Relaxed surfaces of CdZnS2 (Pna21)

Miller indices refer to the conventional cell with roughly a = 6.9 Å, b = 8.0 Å, c = 6.5 Å. A slab's termination, or an adsorbate's site, needn't be the most stable one. Unless it was free, the lattice is the bulk crystal's, which may come from another functional.

A (010) slab (8 Cd, 16 S and 8 Zn atoms), relaxed in r2SCAN:
32
Lattice="6.5031 0 0 0 6.8646 0 0 0 28.5732" pbc="T T F"
S 2.586 4.009 7.073
S 5.579 6.504 7.277
Cd 0.249 4.39 7.716
Zn 3.463 5.951 7.766
S 2.297 0.447 9.198
Zn 6.43 0.535 9.227
Cd 3.222 2.817 9.198
S 5.77 2.784 9.407
S 5.755 6.21 11.162
Zn 6.466 3.971 11.31
Cd 3.206 6.26 11.346
S 2.306 3.884 11.362
S 5.546 2.975 13.196
Cd 6.455 0.607 13.254
Zn 3.207 2.906 13.273
S 2.496 0.675 13.416
S 2.496 4.107 15.157
Cd 6.455 4.039 15.319
Zn 3.207 6.338 15.3
S 5.546 6.407 15.377
S 2.306 0.451 17.211
Cd 3.206 2.828 17.228
Zn 6.466 0.539 17.263
S 5.755 2.778 17.411
S 5.77 6.216 19.166
Zn 6.43 3.967 19.346
S 2.297 3.879 19.375
Cd 3.222 6.249 19.376
Zn 3.463 2.519 20.807
Cd 0.249 0.958 20.857
S 5.579 3.072 21.296
S 2.586 0.577 21.5

A (010) slab (8 Cd, 16 S and 8 Zn atoms), relaxed in r2SCAN:
32
Lattice="6.5031 0 0 0 6.8646 0 0 0 28.5708" pbc="T T F"
S 5.58 3.056 7.074
S 2.59 0.562 7.271
Cd 0.217 0.979 7.707
Zn 3.507 2.56 7.761
Cd 6.439 4.047 9.224
S 2.507 4.069 9.186
Zn 3.208 6.326 9.204
S 5.554 6.411 9.416
S 2.298 0.451 11.15
Zn 6.462 0.539 11.33
Cd 3.204 2.823 11.315
S 5.759 2.782 11.371
S 5.752 6.204 13.198
Zn 6.455 3.968 13.26
Cd 3.205 6.264 13.272
S 2.288 3.9 13.41
S 5.539 2.965 15.161
Cd 6.457 0.601 15.298
Zn 3.203 2.896 15.311
S 2.501 0.66 15.373
S 2.508 4.083 17.2
Zn 3.211 6.326 17.241
Cd 6.455 4.041 17.256
S 5.55 6.414 17.421
S 2.303 0.454 19.155
Cd 3.188 2.817 19.347
Zn 6.459 0.539 19.367
S 5.759 2.795 19.385
Zn 0.256 4.305 20.809
Cd 3.469 5.885 20.864
S 5.841 6.302 21.3
S 2.328 3.809 21.497

A (100) slab (8 Cd, 16 S and 8 Zn atoms), relaxed in r2SCAN:
32
Lattice="6.5031 0 0 0 7.9871 0 0 0 26.0053" pbc="T T F"
S 5.887 2.895 7.052
S 5.627 7.104 7.201
Cd 3.575 2.967 7.757
Zn 3.537 7.024 7.892
S 2.303 0.897 8.345
Zn 6.406 1.009 8.272
Cd 6.421 5.001 8.313
S 2.496 5.097 8.553
S 5.738 1.1 10.573
Cd 3.193 0.983 10.769
S 5.541 4.881 10.76
Zn 3.207 4.991 10.81
Zn 6.428 2.983 11.772
S 2.271 3.101 11.79
Cd 6.427 6.994 11.835
S 2.473 6.87 11.988
S 5.725 2.877 14.017
Cd 3.176 3.001 14.171
Zn 3.176 6.977 14.233
S 5.522 7.094 14.215
S 2.289 0.888 15.246
Zn 6.459 0.998 15.195
Cd 6.445 4.977 15.236
S 2.486 5.093 15.433
S 5.748 1.104 17.453
Cd 3.169 1.007 17.692
S 5.554 4.891 17.66
Zn 3.154 5.002 17.733
Zn 0.285 3.03 18.113
Cd 0.323 6.96 18.249
S 2.375 3.111 18.804
S 2.636 6.889 18.953

A (110) slab (8 Cd, 16 S and 8 Zn atoms), relaxed in r2SCAN with the first 13 atoms held:
32
Lattice="6.5031 0 0 0 10.5317 0 0 0 24.1068" pbc="T T F"
Cd 3.25 2.542 10.228
S 5.795 2.411 10.259
Cd 6.502 8.593 11.142
S 2.544 8.543 11.267
Zn 3.251 6.333 11.583
S 5.587 6.293 11.711
S 2.336 1.634 12.417
Zn 6.502 1.767 12.396
Zn 3.251 10.073 12.894
S 5.587 10.206 12.873
S 2.336 5.547 13.579
Zn 6.502 5.507 13.707
S 5.795 3.297 14.023
S 2.4 7.789 7.11
S 5.631 5.651 7.567
Zn 0.268 7.574 7.73
Zn 3.496 6.105 8.082
S 2.413 1.196 8.273
S 5.78 9.368 8.808
Cd 3.179 9.429 8.875
Zn 0.348 0.851 8.969
Cd 6.479 4.833 9.787
S 2.541 4.971 9.836
Cd 3.243 3.249 14.193
Cd 3.579 7.176 14.993
S 2.518 9.442 15.042
Cd 6.434 9.172 15.13
S 5.897 6.761 15.562
Cd 0.271 2.078 16.011
Zn 3.568 0.56 16.281
S 2.619 2.574 16.533
S 5.636 0.148 17.001

A (320) slab (24 Cd, 48 S and 24 Zn atoms), relaxed in r2SCAN:
96
Lattice="6.5031 0 0 0 27.6158 0 0 0 24.598" pbc="T T F"
S 5.804 21.225 7.104
S 2.3 23.666 7.065
S 5.558 0.621 7.227
S 2.312 2.781 7.168
S 5.818 14.12 7.19
S 2.563 16.911 7.238
S 5.566 7.292 7.326
S 2.577 9.821 7.34
Cd 3.493 14.679 7.732
Cd 3.451 21.591 7.71
Zn 3.424 0.955 7.835
Zn 0.176 2.486 7.786
Cd 0.203 9.414 7.8
Cd 0.251 16.312 7.79
Zn 0.228 23.165 7.752
Zn 3.458 7.824 7.859
Cd 3.189 3.993 9.189
S 5.753 4.013 9.234
Zn 6.427 6.267 9.203
S 2.288 6.368 9.186
Zn 6.454 13.178 9.198
Cd 3.172 24.713 9.173
Cd 6.428 27.007 9.236
Zn 3.211 10.915 9.274
S 2.309 13.077 9.273
Zn 3.188 17.814 9.265
Cd 6.448 20.112 9.264
S 5.736 24.549 9.303
S 5.564 11.02 9.365
S 2.486 27.16 9.384
S 5.541 17.745 9.464
S 2.497 20.052 9.472
S 5.741 14.376 11.133
S 2.281 16.674 11.127
S 5.743 7.286 11.242
S 2.287 23.405 11.214
Cd 3.192 7.429 11.333
S 2.496 9.89 11.299
Cd 3.189 14.297 11.333
Zn 6.44 16.616 11.315
S 5.534 21.378 11.308
Zn 6.447 23.533 11.312
S 5.547 0.466 11.402
Zn 3.203 0.564 11.388
S 2.507 2.805 11.395
Cd 6.457 2.843 11.403
Cd 6.447 9.741 11.394
Zn 3.19 21.25 11.377
Zn 6.442 6.261 13.221
Cd 3.195 17.77 13.204
Cd 3.206 24.668 13.195
S 5.759 24.706 13.203
Zn 6.454 26.947 13.21
S 2.295 27.045 13.196
Zn 3.195 3.978 13.286
S 2.283 6.133 13.29
Zn 3.188 10.895 13.283
Cd 6.441 13.214 13.265
S 5.748 17.621 13.299
Cd 6.444 20.082 13.265
S 5.539 4.106 13.384
S 2.492 20.225 13.356
S 5.532 10.837 13.471
S 2.489 13.135 13.465
S 5.748 7.459 15.126
S 2.29 9.767 15.134
S 5.737 0.351 15.214
S 2.312 16.491 15.233
S 2.485 2.962 15.295
Cd 3.196 7.4 15.334
Zn 6.44 9.697 15.333
S 5.56 14.434 15.325
Zn 6.463 16.596 15.324
Cd 3.177 0.504 15.362
Cd 6.424 2.798 15.425
Zn 3.203 14.333 15.4
S 5.54 21.143 15.412
Zn 3.175 21.245 15.395
S 2.501 23.498 15.364
Cd 6.441 23.518 15.408
Zn 0.207 19.687 16.739
Zn 3.48 4.346 16.846
Cd 3.503 11.199 16.808
Cd 3.455 18.097 16.798
Zn 3.428 25.025 16.812
Zn 0.173 26.556 16.763
Cd 0.199 5.92 16.888
Cd 0.241 12.832 16.866
S 5.829 17.69 17.258
S 2.314 20.22 17.272
S 5.815 10.6 17.36
S 2.567 13.391 17.408
S 5.564 24.73 17.43
S 2.307 26.89 17.371
S 5.552 3.845 17.533
S 2.552 6.286 17.494

A (120) slab (12 Cd, 24 S and 12 Zn atoms), relaxed in r2SCAN:
48
Lattice="6.5031 0 0 0 15.8834 0 0 0 22.7261" pbc="T T F"
S 2.339 13.823 7.011
S 2.589 2.111 7.119
S 2.35 9.727 7.203
S 2.608 5.951 7.308
Cd 0.302 1.948 7.892
Cd 0.265 5.972 7.894
Zn 0.266 9.888 7.904
Zn 0.316 13.802 7.883
Cd 3.141 11.832 8.311
Cd 3.156 15.829 8.267
Zn 3.148 3.972 8.363
Zn 3.134 7.921 8.395
S 5.733 11.86 8.428
S 5.529 8.061 8.481
S 5.719 15.683 8.594
S 5.519 3.946 8.661
S 2.249 3.878 10.579
S 2.458 8.028 10.692
S 2.274 15.676 10.726
S 2.484 11.89 10.846
Zn 6.414 3.871 10.853
Cd 6.411 7.914 10.908
Cd 6.436 11.906 10.922
Zn 6.436 15.795 10.861
Cd 3.184 1.878 11.804
Cd 3.16 5.871 11.818
S 5.736 1.894 11.88
Zn 3.163 9.913 11.873
Zn 3.185 13.872 11.865
S 5.709 5.756 12.034
S 5.525 13.992 12
S 5.501 9.906 12.147
S 2.268 9.838 14.065
S 2.468 13.985 14.132
S 2.277 5.723 14.245
S 2.481 1.924 14.298
Zn 6.386 5.863 14.331
Cd 6.392 1.953 14.415
Zn 6.4 9.813 14.363
Cd 6.408 13.839 14.459
Zn 3.518 3.896 14.822
Cd 3.517 7.812 14.832
Cd 3.554 11.837 14.834
Zn 3.568 15.865 14.843
S 5.86 7.833 15.418
S 5.602 4.057 15.523
S 5.84 11.673 15.607
S 5.59 15.845 15.716

A (210) slab (16 Cd, 32 S and 16 Zn atoms), relaxed in r2SCAN with the first 24 atoms held:
64
Lattice="6.5031 0 0 0 17.3867 0 0 0 26.6376" pbc="T T F"
S 5.795 13.513 11.047
Cd 3.25 13.427 11.151
S 2.336 15.792 11.297
Zn 6.502 15.715 11.407
Zn 3.251 2.929 11.998
S 5.587 3.062 12.018
S 2.336 5.068 12.169
Zn 6.502 5.201 12.189
Zn 3.251 9.802 12.78
S 5.587 9.725 12.891
Cd 6.502 12.09 13.036
S 2.544 12.005 13.141
S 5.795 16.504 13.497
Cd 3.25 16.639 13.507
Cd 6.502 1.54 13.834
S 2.544 1.675 13.844
S 5.795 6.175 14.2
Cd 3.25 6.089 14.304
S 2.336 8.454 14.45
Zn 6.502 8.377 14.56
Zn 3.251 12.978 15.152
S 5.587 13.111 15.172
S 2.336 15.117 15.323
Zn 6.502 15.25 15.343
S 5.876 13.701 7.09
S 2.61 16.476 7.446
Cd 3.559 14.215 7.658
S 5.862 3.399 7.805
Cd 0.299 15.811 7.918
S 2.356 5.831 8.051
Cd 3.503 3.69 8.418
Zn 0.276 5.262 8.659
S 5.637 10.313 8.693
S 2.328 12.428 8.974
Zn 6.423 12.459 8.971
Zn 3.526 10.528 9.314
Zn 3.234 17.133 9.569
S 5.59 17.062 9.73
Cd 6.492 2.053 9.836
S 2.546 1.956 9.988
Cd 3.223 6.588 10.287
S 5.791 6.472 10.35
Cd 6.464 8.95 10.609
S 2.529 9.02 10.701
Zn 3.209 2.398 15.999
S 5.572 2.381 16.043
S 2.535 4.661 16.281
Cd 6.476 4.756 16.255
S 5.776 9.159 16.64
Cd 3.207 9.272 16.727
Cd 6.466 11.581 17.049
S 2.533 11.727 16.996
Zn 0.274 0.858 17.212
S 5.774 16.205 17.367
Cd 3.18 16.247 17.504
S 2.379 1.215 17.779
Zn 3.465 6.036 17.872
Zn 0.214 7.572 18.008
S 5.607 5.678 18.432
S 2.355 7.843 18.613
Zn 3.544 12.949 18.669
Cd 0.295 14.465 18.921
S 5.612 12.353 19.284
S 2.638 14.811 19.517

A (210) slab (32 Cd, 64 S and 32 Zn atoms), relaxed in r2SCAN:
128
Lattice="6.5031 0 0 0 34.7734 0 0 0 27.3408" pbc="T T F"
S 5.83 31.089 7.072
S 2.561 33.859 7.461
Cd 3.518 31.599 7.672
S 5.806 3.382 7.794
S 5.855 20.77 7.797
Cd 0.252 33.187 7.93
S 2.302 5.814 8.032
S 2.329 23.222 8.053
Cd 3.453 3.679 8.437
Cd 3.517 21.108 8.421
Zn 0.23 5.236 8.656
S 5.563 10.341 8.711
Zn 0.258 22.623 8.668
S 5.583 27.689 8.652
S 2.316 12.491 8.898
Zn 6.389 29.827 8.932
S 2.288 29.828 9.005
Zn 3.428 10.601 9.35
Zn 3.492 27.929 9.335
Zn 0.177 12.134 9.477
S 5.583 16.951 9.529
Zn 3.186 34.528 9.576
S 5.539 34.43 9.747
Cd 6.448 2.03 9.813
Cd 6.411 19.298 9.775
S 2.496 1.955 10.017
S 2.49 19.38 9.983
Zn 3.493 17.34 10.141
Cd 3.175 6.614 10.246
S 5.762 23.851 10.34
Cd 3.199 24.015 10.27
S 5.739 6.438 10.354
Cd 6.445 26.326 10.546
Cd 6.432 8.888 10.564
S 2.49 9.022 10.728
S 2.497 26.427 10.734
Cd 3.201 13.458 11.043
S 5.741 30.866 11.013
S 5.762 13.501 11.08
Cd 3.187 30.853 11.201
S 2.288 15.819 11.318
Zn 6.43 15.764 11.297
S 2.275 33.206 11.314
Zn 6.432 33.074 11.436
Zn 3.19 2.926 12.045
S 5.534 3.062 11.985
Zn 3.207 20.364 12.018
S 5.551 20.43 11.958
S 2.289 5.084 12.127
Zn 6.449 5.203 12.234
S 2.298 22.502 12.154
Zn 6.452 22.575 12.188
S 5.552 9.711 12.838
Zn 3.208 9.803 12.836
S 5.552 27.095 12.828
Zn 3.215 27.181 12.846
Cd 6.44 29.466 13.024
S 2.509 12.029 13.095
Cd 6.458 12.078 13.095
S 2.49 29.394 13.153
S 5.74 16.495 13.444
S 5.734 33.878 13.513
Cd 3.181 34.032 13.544
Cd 3.195 16.63 13.569
Cd 6.447 1.55 13.772
Cd 6.433 18.92 13.797
S 2.483 19.075 13.828
S 2.488 1.684 13.896
Cd 3.206 6.101 14.246
S 5.761 6.15 14.246
S 5.741 23.559 14.188
Cd 3.188 23.487 14.317
Zn 6.459 8.377 14.505
S 2.301 8.468 14.503
Zn 6.467 25.771 14.494
S 2.301 25.858 14.512
Zn 3.198 12.976 15.107
S 5.541 13.095 15.214
Zn 3.2 30.378 15.152
S 5.549 30.451 15.187
Zn 6.442 15.254 15.295
Zn 6.458 32.589 15.323
S 2.282 15.117 15.356
S 2.3 32.523 15.383
Zn 3.18 19.879 15.905
Zn 3.178 2.415 16.044
S 5.54 2.361 16.023
S 5.527 19.746 16.026
Cd 6.438 22.1 16.139
S 2.51 4.679 16.261
Cd 6.453 4.721 16.298
S 2.49 22.087 16.328
S 5.741 9.157 16.613
S 5.748 26.526 16.607
Cd 3.181 9.291 16.776
Cd 3.193 26.627 16.795
S 2.488 11.741 16.987
S 2.51 29.102 17
Cd 6.427 11.565 17.095
Cd 6.451 28.938 17.071
Zn 0.241 0.839 17.2
S 5.748 16.224 17.323
S 5.742 33.573 17.357
Cd 3.196 16.149 17.528
S 2.288 18.523 17.594
Cd 3.159 33.655 17.566
S 2.332 1.228 17.812
Zn 6.438 18.425 17.765
Zn 3.428 6.045 17.864
Zn 0.176 7.578 17.991
Zn 0.24 25.023 18.006
S 5.54 23.125 18.336
S 5.567 5.688 18.443
Zn 3.138 23.125 18.408
S 2.311 7.838 18.63
Zn 3.482 12.943 18.685
S 2.331 25.263 18.689
Zn 3.51 30.329 18.673
Cd 0.202 14.5 18.904
Cd 0.265 31.845 18.92
S 5.554 12.366 19.309
S 5.58 29.731 19.288
Cd 3.503 19.765 19.411
S 2.554 14.798 19.547
S 2.603 32.182 19.544
Cd 0.267 21.354 19.669
S 5.813 19.094 19.88
S 2.578 21.864 20.269

A (110) slab (16 Cd, 32 S and 16 Zn atoms), relaxed in r2SCAN:
64
Lattice="6.5031 0 0 0 21.0634 0 0 0 25.2899" pbc="T T F"
S 2.329 18.283 7.084
S 5.564 16.17 7.56
Zn 0.208 18.091 7.756
Zn 3.43 16.622 8.09
S 2.33 1.169 8.199
S 2.292 11.625 8.239
S 5.807 9.227 8.779
Cd 3.138 19.953 8.801
S 5.731 19.862 8.878
Zn 0.301 0.813 8.984
Zn 0.227 11.257 9.025
Cd 3.445 9.705 9.253
S 2.568 5.029 9.648
Cd 6.425 15.302 9.751
S 2.481 15.501 9.855
Cd 3.138 2.606 10.089
Cd 3.169 13.058 10.102
S 5.712 2.373 10.261
Cd 0.271 4.645 10.332
S 5.729 12.904 10.291
Cd 6.437 8.578 11.131
S 2.497 19.097 11.197
Cd 6.446 19.082 11.246
S 2.498 8.521 11.275
Zn 3.184 6.25 11.474
Zn 3.183 16.896 11.621
S 5.531 6.272 11.739
S 5.527 16.766 11.673
S 2.289 1.673 12.359
Zn 6.445 1.746 12.421
S 2.276 12.177 12.361
Zn 6.425 12.28 12.465
Zn 3.174 20.623 12.825
Zn 3.193 10.094 12.869
S 5.541 10.167 12.931
S 5.527 20.727 12.929
S 2.279 5.568 13.551
S 2.276 16.138 13.617
Zn 6.435 16.007 13.669
Zn 6.436 5.59 13.816
S 5.749 3.319 14.015
Cd 3.194 13.822 14.044
S 5.748 13.806 14.093
Cd 3.186 3.262 14.159
Cd 3.522 7.195 14.958
S 2.461 9.467 15.029
S 2.478 19.999 14.998
Cd 6.39 9.234 15.201
Cd 6.421 19.846 15.188
S 5.732 17.403 15.435
Cd 3.174 17.601 15.539
S 5.82 6.811 15.642
Cd 0.194 2.135 16.037
Zn 3.478 0.583 16.265
Zn 3.553 11.028 16.305
S 2.48 13.042 16.412
S 2.556 2.613 16.511
Cd 6.39 12.95 16.489
S 5.543 0.215 17.051
S 5.582 10.672 17.091
Zn 0.179 16.281 17.2
Zn 3.459 14.813 17.534
S 2.312 16.733 17.73
S 5.581 14.621 18.206
